Relaxed structures: SnO on MoTeS

In the stack, the two sheets are strained by up to about 3% to share a cell.

The stack (Mo16O22S16Sn22Te16), relaxed in r2SCAN+rVV10:
92
Lattice="11.989 0 0 3.6436 12.9816 0 0 0 23.2776" pbc="T T F"
Te 10.142 0.542 6.998
Te 1.377 1.353 6.997
Te 4.602 2.165 6.997
Te 7.827 2.976 6.997
Te 11.053 3.787 6.997
Te 2.289 4.599 6.997
Te 5.514 5.411 6.996
Te 8.738 6.223 6.995
Te 11.964 7.035 6.996
Te 3.199 7.845 6.998
Te 6.424 8.657 7
Te 9.65 9.468 7.002
Te 12.874 10.278 7.003
Te 4.111 11.09 7.002
Te 7.336 11.901 7.001
Te 10.56 12.712 6.999
Mo 3.224 0.808 8.889
Mo 6.449 1.62 8.888
Mo 9.675 2.432 8.888
Mo 0.913 3.244 8.887
Mo 4.14 4.054 8.886
Mo 7.366 4.864 8.884
Mo 10.59 5.674 8.883
Mo 1.825 6.485 8.885
Mo 5.049 7.297 8.889
Mo 8.274 8.108 8.891
Mo 11.499 8.919 8.895
Mo 2.735 9.731 8.895
Mo 5.962 10.544 8.896
Mo 9.186 11.356 8.895
Mo 12.41 12.168 8.893
Mo 3.644 12.979 8.891
S 8.745 6.219 10.347
S 11.965 7.025 10.349
S 10.139 0.55 10.354
S 1.372 1.36 10.353
S 4.597 2.168 10.355
S 7.824 2.977 10.362
S 11.052 3.79 10.363
S 2.293 4.6 10.358
S 5.521 5.409 10.353
S 3.197 7.838 10.357
S 6.424 8.652 10.364
S 9.65 9.465 10.371
S 12.875 10.278 10.373
S 4.112 11.09 10.37
S 7.337 11.905 10.367
S 10.56 12.721 10.359
Sn 2.118 0.754 13.917
Sn 5.719 1.939 13.914
Sn 9.315 3.12 13.911
Sn 12.91 4.299 13.913
Sn 4.517 5.481 13.917
Sn 8.12 6.666 13.92
Sn 11.726 7.85 13.917
Sn 3.34 9.026 13.912
Sn 6.94 10.202 13.91
Sn 10.541 11.378 13.912
Sn 14.145 12.554 13.916
O 0.31 0.171 15.084
O 6.305 0.168 15.109
O 9.906 1.349 15.106
O 3.914 1.351 15.085
O 1.518 2.53 15.107
O 7.514 2.532 15.086
O 5.119 3.71 15.107
O 11.113 3.711 15.086
O 2.722 4.89 15.087
O 8.719 4.891 15.107
O 6.323 6.069 15.085
O 12.32 6.072 15.107
O 3.932 7.253 15.108
O 9.926 7.25 15.083
O 7.533 8.433 15.112
O 13.529 8.431 15.086
O 5.14 9.611 15.084
O 11.133 9.612 15.113
O 8.74 10.791 15.085
O 14.735 10.791 15.114
O 6.348 11.97 15.112
O 12.341 11.972 15.084
Sn 8.106 0.759 16.274
Sn 11.707 1.941 16.273
Sn 3.318 3.121 16.274
Sn 6.919 4.299 16.274
Sn 10.519 5.48 16.274
Sn 2.129 6.663 16.275
Sn 5.731 7.842 16.275
Sn 9.331 9.021 16.275
Sn 12.935 10.201 16.276
Sn 4.547 11.382 16.275
Sn 8.149 12.56 16.275
